Relaxed structures: amorphous Si62Al38 oxynitride with 57% N

A learned potential made each cell by melting and quenching, and DFT then relaxed it at 0 K.

A cell of the glass, with its volume free (Al16N34O25Si26), relaxed in r2SCAN+rVV10:
101
Lattice="10.3985 0 0 0 10.3985 0 0 0 10.3985" pbc="T T T"
N 5.285 2.78 0.056
O 9.664 3.051 0.065
Si 1.612 7.276 0.087
Al 3.359 2.559 0.174
Si 4.359 7.487 0.54
N 9.062 0.448 0.576
Si 2.794 9.972 0.629
N 2.94 6.449 0.809
Si 7.431 7.044 0.824
N 6.197 0.521 0.857
Al 9.827 8.955 0.973
N 0.324 7.321 1.134
O 2.56 3.606 1.165
N 5.765 6.842 1.244
Si 9.28 2.027 1.273
N 8.011 8.536 1.32
N 4.011 8.947 1.333
Si 7.573 10.136 1.435
O 8.487 5.943 1.54
Al 6.242 2.278 1.657
O 7.911 2.638 1.834
Si 2.612 5.052 1.89
Si 10.025 6.19 2.136
N 2.513 0.324 2.179
N 0.834 4.944 2.33
N 0.142 2.018 2.521
O 0.247 9.529 2.733
N 3.986 5.004 2.936
Al 5.439 6.184 2.883
Si 3.694 9.585 2.872
O 7.627 0.186 3.033
Si 1.027 0.573 3
N 5.285 2.417 3.26
Si 0.342 3.583 3.274
N 6.531 4.824 3.416
O 9.963 6.994 3.604
Si 5.079 4.007 3.791
O 9.283 4.158 3.825
Al 1.051 7.999 3.867
N 2.817 8.652 4.076
N 4.722 10.164 4.065
Si 7.891 4.754 4.362
Si 5.223 1.293 4.493
N 2.136 6.362 4.488
O 5.14 7.143 4.454
Si 7.839 0.009 4.634
N 1.525 0.627 4.727
N 1.433 3.51 4.659
Si 3.474 7.257 4.943
O 7.932 6.299 4.97
O 7.703 8.809 5.042
Al 3.19 10.148 5.21
N 9.156 0.807 5.318
O 3.787 1.694 5.393
Si 2.094 2.108 5.408
Si 1.55 5.112 5.405
Al 9.447 7.199 5.433
O 0.271 8.553 5.42
O 5.009 4.206 5.506
N 6.591 1.009 5.553
Al 6.588 7.513 5.612
O 7.598 3.839 5.795
Al 0.153 10.263 5.918
O 0.083 5.704 6.004
Al 8.248 1.801 6.548
Si 6.236 4.447 6.565
N 3.642 7.333 6.648
O 5.8 8.787 6.823
N 2.25 4.861 6.958
N 1.896 1.937 7.066
N 6.531 6.122 7.145
O 3.291 9.875 7.05
Al 6.368 0.046 7.151
O 8.945 7.418 7.187
Si 4.3 8.595 7.55
O 0.248 10.129 7.713
O 7.921 0.326 7.815
Si 2.115 3.409 7.821
Al 0.422 5.589 7.811
O 9.169 2.42 7.933
O 6.125 3.477 7.869
Al 3.094 6.191 7.988
Al 3.391 1.101 8.076
Si 8.133 6.364 8.107
N 5.211 0.684 8.314
N 9.145 5.098 8.457
Al 0.708 8.677 8.626
N 3.444 2.998 8.74
O 0.847 3.902 8.749
Si 5.72 6.547 8.74
N 1.412 6.877 8.734
N 4.556 5.35 8.939
Al 9.189 0.046 8.966
Si 9.613 3.572 8.956
Si 4.96 3.72 9.019
N 4.581 7.878 9.12
N 7.232 6.793 9.491
O 9.592 8.812 9.524
Si 5.256 0.975 9.956
N 3.416 0.8 10.052
N 1.789 8.989 10.126

A cell of the glass, with its volume free (Al15N33O25Si26), relaxed in r2SCAN+rVV10:
99
Lattice="10.35 0 0 0 10.35 0 0 0 10.35" pbc="T T T"
N 6.614 0.203 0.015
Si 6.859 1.899 0.11
N 0.788 5.86 0.221
N 10.214 0.66 0.446
O 8.498 5.293 0.355
Al 7.038 6.239 0.416
O 5.431 2.564 0.541
Al 1.201 7.622 0.476
Si 9.853 2.386 0.573
O 2.995 6.806 0.667
O 2.748 1.359 0.805
N 5.579 5.213 0.93
Al 5.59 9.395 0.91
Al 2.34 2.999 0.991
Si 3.194 10.236 1.029
N 8.176 2.428 1.109
O 1.789 9.303 1.261
O 9.999 8.33 1.42
Al 4.536 6.563 1.54
N 6.046 7.73 1.493
Si 5.252 3.755 1.636
Si 0.241 9.944 1.651
N 0.626 3.035 1.772
O 3.55 3.768 2.248
N 4.368 9.94 2.205
Si 7.798 2.81 2.686
Si 9.291 7.695 2.831
N 6.154 3.133 2.971
N 8.016 6.515 2.995
Si 6.827 7.806 3.001
N 8.102 8.965 3.13
N 10.323 0.001 3.29
Si 0.369 3.606 3.312
N 3.995 6.191 3.268
O 2.552 0.818 3.628
N 8.937 3.882 3.575
Si 3.199 4.776 3.613
O 0.226 7.287 3.65
Si 3.846 10.12 3.831
N 7.944 1.517 3.874
Si 8.687 10.308 3.93
N 1.485 4.734 4.081
Si 8.082 5.314 4.213
Si 1.108 0.756 4.326
O 5.842 7.915 4.253
Al 6.109 1.896 4.357
Si 4.335 7.331 4.478
N 3.213 8.668 4.502
N 0.589 2.376 4.609
N 4.954 0.584 4.845
O 3.765 3.941 4.935
O 6.67 5.011 4.917
Al 0.559 6.244 4.998
Al 9.097 2.494 5.078
O 9.196 5.712 5.397
O 8.812 10.31 5.531
Al 2.12 3.199 5.597
O 1.264 0.156 5.825
N 3.946 6.797 6.006
Al 5.408 4.345 6.051
Si 2.701 8.04 6.079
N 6.014 2.509 6.194
Si 4.797 1.241 6.443
N 1.27 7.173 6.379
N 3.195 1.896 6.677
N 8.8 3.128 6.691
O 7.288 7.033 6.821
Si 2.243 0.472 7.123
Al 8.32 5.656 7.074
Si 8.927 9.906 7.123
O 1.357 3.497 7.193
O 9.635 8.472 7.15
N 2.939 9.258 7.288
Si 7.262 3.003 7.383
O 4.281 4.509 7.466
O 6.878 4.596 7.521
Al 4.174 6.321 7.735
Si 0.277 7.379 7.804
N 7.416 9.541 7.806
N 5.055 0.364 7.914
N 9.764 0.767 7.893
Al 10.145 2.621 7.872
Al 2.958 3.43 8.124
Si 6.842 7.908 8.084
N 9.758 5.946 8.218
N 5.131 7.839 8.34
Si 4.244 9.263 8.38
O 2.65 6.296 8.566
Si 6.612 0.386 8.655
O 1.865 0.817 8.656
N 7.118 2.041 8.756
O 0.755 8.408 9.192
Al 0.403 10.313 9.165
N 10.015 3.367 9.541
O 7.423 7.329 9.468
Si 9.81 5.122 9.761
N 2.798 3.938 9.873
Si 2.349 5.556 9.974
O 3.971 9.486 10.087

A cell of the glass, with its volume free (Al16N32O26Si25), relaxed in r2SCAN+rVV10:
99
Lattice="10.5073 0 0 0 10.5073 0 0 0 10.5073" pbc="T T T"
Si 7.102 7.464 0.021
O 0.345 1.968 0.106
Si 4.138 7.072 0.145
Al 3.484 4.525 0.243
N 2.73 6.268 0.721
N 0.057 7.229 0.732
N 4.913 0.445 0.793
O 5.644 7.82 0.868
Si 0.525 8.878 0.923
Si 3.432 1.375 1.015
N 9.733 9.937 1.044
Si 0.229 3.26 1.126
O 7.941 6.799 1.217
N 3.644 3.065 1.306
O 9.103 3.554 1.357
Al 6.432 1.058 1.528
Si 9.4 6.937 1.951
N 7.217 10.003 2.03
O 1.501 8.92 2.221
Al 5.784 8.874 2.386
N 2.645 0.879 2.518
Si 8.851 9.863 2.466
O 4.095 9.023 2.71
Al 4.507 3.123 2.847
N 0.519 3.222 2.811
O 9.794 5.655 2.825
Si 9.477 4.043 2.891
Si 2.688 9.74 2.94
N 5.873 1.992 3.062
N 9.123 8.243 3.062
O 9.366 0.498 3.536
Al 1.891 2.251 3.513
O 8.219 3.957 3.851
O 3.256 3.481 4.014
N 6.28 8.059 4.075
Si 8.112 8.072 4.411
O 2.415 9.403 4.625
Si 6.042 1.757 4.724
Al 7.698 5.179 4.915
O 6.01 5.575 4.941
Si 8.778 0.471 5.07
O 3.807 7.067 5.109
O 7.593 1.602 5.197
Si 5.455 7.034 5.232
N 2.151 1.685 5.292
N 8.635 6.713 5.317
N 7.998 9.513 5.275
Al 6.243 9.408 5.5
N 5.253 3.076 5.556
Si 2.615 8.062 5.623
N 5.221 0.406 5.689
Si 3.396 3.037 5.666
O 10.041 3.167 5.898
O 1.248 7.114 6.036
Al 3.131 0.238 6.061
N 9.985 0.455 6.22
Al 0.609 1.883 6.356
O 7.703 4.259 6.462
Si 9.87 6.912 6.48
N 2.606 4.14 6.742
N 5.996 7.944 6.735
Si 6.18 3.612 6.871
N 3.171 8.897 6.97
Si 9.261 3.959 7.054
N 10.179 5.415 7.218
Al 1.534 5.566 7.235
N 3.698 1.745 7.263
Si 5.272 1.097 7.443
N 9.406 8.26 7.439
Si 10.043 9.871 7.497
N 6.498 2.22 7.843
O 5.554 4.796 7.758
O 1.156 9.908 7.829
Al 4.726 8.646 7.894
Si 2.698 2.906 8.041
Al 7.614 7.863 7.956
N 1.144 2.187 8.132
N 8.972 3.186 8.541
N 5.272 10.289 8.479
Al 2.103 8.527 8.652
O 1.592 6.694 8.788
O 9.587 0.131 8.895
N 7.113 6.534 9.113
Si 7.521 2.589 9.212
Al 0.122 3.191 9.254
O 3.178 3.734 9.269
Si 6.107 5.173 9.268
Al 1.094 0.631 9.398
N 3.851 8.446 9.592
O 7.614 8.845 9.701
O 6.757 3.828 9.933
Si 4.27 10.279 9.884
N 2.85 0.756 10.001
O 1.246 9.267 10.056
N 4.908 5.623 10.296
Al 8.513 10.321 10.258
O 7.563 1.377 10.387
N 0.724 4.489 10.47
Si 1.201 6.143 10.502

A cell of the glass, with its volume free (Al16N34O25Si26), relaxed in r2SCAN+rVV10:
101
Lattice="10.3877 0 0 0 10.3877 0 0 0 10.3877" pbc="T T T"
N 6.857 2.052 0.085
Al 3.404 4.334 0.123
Si 2.51 1.532 0.225
Si 8.868 4.705 0.247
N 9.857 8.714 0.17
N 1.218 0.404 0.331
N 1.738 3.233 0.264
Si 5.616 0.969 0.522
O 6.541 7.124 0.57
Al 8.342 7.697 0.701
O 9.007 0.77 0.812
N 4.031 6.303 0.948
N 4.049 1.584 1.01
N 9.307 3.387 1.126
Si 10.253 10.121 1.132
N 1.543 6.792 1.212
N 8.972 6.012 1.437
Al 8.086 2.127 1.726
Si 5.397 6.972 1.716
O 6.171 0.399 1.936
Al 0.572 3.509 1.901
O 3.499 3.971 2.031
O 7.871 8.728 2.031
Si 0.212 6.352 2.104
Al 2.777 5.817 2.313
O 5.239 8.443 2.442
Si 3.754 2.362 2.509
O 7.061 3.504 2.733
Si 6.58 9.397 2.67
Al 7.71 5.244 2.752
N 1.07 5.049 2.925
N 5.998 5.957 2.933
N 0.294 10.157 2.855
O 2.537 1.438 3.075
O 8.404 1.215 3.194
O 10.134 7.483 3.165
O 0.335 2.508 3.28
Si 1.03 1.141 3.658
N 4.765 2.423 3.848
Si 0.462 8.765 3.786
O 2.085 8.567 3.851
Si 6.282 3.187 4.134
N 3.413 6.358 4.192
O 8.461 5.141 4.291
N 6.857 9.754 4.324
Si 5.158 5.987 4.41
Si 7.787 0.756 4.553
Al 1.776 5.276 4.614
Si 3.076 7.993 4.987
N 7.156 2.248 5.218
O 2.507 3.726 5.207
N 5.443 4.395 5.22
O 4.236 9.208 5.212
Si 4.105 3.137 5.285
N 1.074 1.041 5.435
N 10.311 8.807 5.429
Al 6.012 8.718 5.529
Si 9.335 5.037 5.632
N 5.829 6.951 5.623
N 0.434 5.897 5.665
N 9.726 3.403 6.048
N 8.769 0.635 6.117
Al 1.077 2.812 6.153
Si 0.049 10.308 6.226
Si 0.567 7.442 6.347
Al 4.403 0.272 6.386
Si 8.395 2.439 6.416
N 2.254 7.779 6.453
N 4.088 2.058 6.554
Al 6.501 5.558 6.585
N 8.33 5.603 6.891
N 6.116 9.945 7.038
Si 7.573 0.363 7.468
O 1.724 3.481 7.764
O 3.831 9.657 7.75
N 7.519 2.125 7.91
N 10.186 7.492 7.897
N 0.658 9.889 7.917
Al 2.326 8.771 7.972
Al 3.378 2.674 8.121
O 6 5.041 8.174
Si 9.228 6.109 8.252
Si 5.279 9.25 8.48
O 5.575 7.706 8.603
N 8.403 9.999 8.685
N 10.211 2.017 8.841
N 2.637 1.278 8.938
Si 9.728 8.905 8.86
Si 1.007 0.806 9.014
Al 6.371 3.407 9.177
Si 0.66 3.494 9.162
N 9.931 4.851 9.245
O 4.474 3.413 9.339
O 8.188 6.913 9.266
O 2.614 5.499 9.416
Al 6.459 6.343 9.352
O 2.679 8.203 9.526
Al 8.524 1.392 9.571
O 5.407 10.167 9.798
O 7.272 4.693 10.165
Si 2.633 6.841 10.338

A cell of the glass, with its volume free (Al16N34O25Si26), relaxed in r2SCAN+rVV10:
101
Lattice="10.4611 0 0 0 10.4611 0 0 0 10.4611" pbc="T T T"
N 4.181 4.727 0.333
O 10.269 2.351 0.366
Si 2.523 4.491 0.407
Si 4.523 7.726 0.456
N 1.689 6.026 0.668
O 4.469 9.342 0.722
O 6.394 3.294 0.784
N 1.712 10.144 0.81
Si 3.408 0.15 0.852
Si 7.193 6.268 0.85
O 8.134 7.589 0.915
Si 9.286 8.706 1.062
N 2.066 3.243 1.531
Si 5.32 4.297 1.516
O 0.157 7.802 1.557
Si 0.39 2.794 1.744
O 4.277 7.094 1.915
N 6.47 5.521 2.163
Si 1.313 6.752 2.174
N 9.503 9.873 2.219
N 3.734 0.98 2.339
O 9.928 4.009 2.29
Al 0.912 9.481 2.416
O 6.827 0.428 2.455
Si 3.163 2.577 2.693
O 2.164 8.026 2.82
O 0.325 1.622 2.89
N 4.524 3.618 2.87
Si 8.143 10.206 3.11
Al 5.256 0.351 3.25
N 1.081 5.755 3.536
Al 3.852 7.792 3.475
O 7.679 8.64 3.469
Si 10.068 4.906 3.634
O 8.751 5.852 3.623
Si 7.168 5.522 3.701
N 5.007 9.109 4.019
O 6.983 3.859 4.086
Si 1.185 1.153 4.192
N 2.294 2.521 4.226
N 1.255 9.97 4.177
Si 5.324 3.382 4.348
O 5.72 1.762 4.489
Si 6.451 8.367 4.479
N 8.428 0.618 4.59
Al 7.512 2.162 4.817
N 6.479 6.622 4.836
O 3.628 6.686 4.942
N 10.077 3.906 5.023
Al 1.946 6.114 5.215
Si 1.187 3.295 5.358
Si 1.093 9.051 5.64
N 4.87 4.176 5.68
O 0.763 1.682 5.83
N 1.008 7.389 6.04
N 7.167 8.975 5.981
Si 8.529 10.111 5.977
Al 4.965 5.986 6.138
O 9.963 9.349 6.107
N 1.931 4.435 6.397
Al 7.619 7.002 6.444
N 7.89 2.769 6.472
Si 9.078 3.994 6.524
O 8.518 5.508 6.517
N 2.211 9.713 6.718
Al 3.682 3.762 6.944
Al 1.753 0.913 7.143
N 5.965 7.082 7.438
Al 5.956 8.972 7.416
N 8.435 0.309 7.586
N 3.269 2.003 7.553
Al 0.084 7.538 7.628
O 3.943 5.374 7.682
Si 7.525 1.799 7.82
N 10.174 3.684 7.827
O 5.937 1.373 7.892
Si 1.14 4.533 8.027
O 4.476 9.788 7.969
N 8.739 7.755 8.05
Al 2.928 8.796 8.13
Si 4.448 0.995 8.369
O 0.983 6.135 8.5
Si 8.499 9.417 8.681
N 0.878 1.014 8.815
O 6.116 4.375 8.817
Al 7.072 7.278 8.92
N 1.197 8.511 9.001
O 6.886 9.137 8.992
Al 9.9 2.361 9.157
N 8.063 2.484 9.247
Al 4.84 5.574 9.196
Al 2.361 2.12 9.33
N 1.992 3.893 9.336
N 3.488 7.415 9.488
Si 1.831 7.032 9.725
Si 0.74 10.039 9.836
N 3.743 1.086 9.916
Si 7.171 3.764 9.878
N 9.508 9.596 10.047
O 7.991 5.196 10.34
N 5.93 6.866 10.297
